Relaxed crystal structures

MnTe (P63/mmc), relaxed in r2SCAN+U:
{"group": "P6_3/mmc", "cell": {"a": 4.179, "c": 6.717}, "sites": [["Mn", "2a", 0, 0, 0], ["Te", "2c", "1/3", "2/3", 0.25]]}

YbTe (P63/mmc), relaxed in r2SCAN:
{"group": "P6_3/mmc", "cell": {"a": 4.407, "c": 7.504}, "sites": [["Yb", "2a", 0, 0, 0], ["Te", "2c", "1/3", "2/3", 0.25]]}

CsF (P63/mmc), relaxed in r2SCAN:
{"group": "P6_3/mmc", "cell": {"a": 4.15, "c": 7.163}, "sites": [["F", "2a", 0, 0, 0], ["Cs", "2c", "1/3", "2/3", 0.25]]}

RbCl (P63/mmc), relaxed in r2SCAN:
{"group": "P6_3/mmc", "cell": {"a": 4.542, "c": 8.064}, "sites": [["Cl", "2a", 0, 0, 0], ["Rb", "2c", "1/3", "2/3", 0.25]]}

MnPo (P63/mmc), relaxed in r2SCAN:
{"group": "P6_3/mmc", "cell": {"a": 4.29, "c": 6.753}, "sites": [["Mn", "2a", 0, 0, 0], ["Po", "2c", "1/3", "2/3", 0.25]]}

AgCl (P63/mmc), relaxed in r2SCAN:
{"group": "P6_3/mmc", "cell": {"a": 4.002, "c": 6.207}, "sites": [["Ag", "2a", 0, 0, 0], ["Cl", "2c", "1/3", "2/3", 0.25]]}

NaCl (P63/mmc), relaxed in r2SCAN:
{"group": "P6_3/mmc", "cell": {"a": 3.894, "c": 6.739}, "sites": [["Na", "2a", 0, 0, 0], ["Cl", "2c", "1/3", "2/3", 0.25]]}

AgCl (P63/mmc), relaxed in r2SCAN:
{"group": "P6_3/mmc", "cell": {"a": 3.966, "c": 12.579}, "sites": [["Ag", "4f", "1/3", "2/3", 0.1254], ["Cl", "2a", 0, 0, 0], ["Cl", "2d", "1/3", "2/3", 0.75]]}
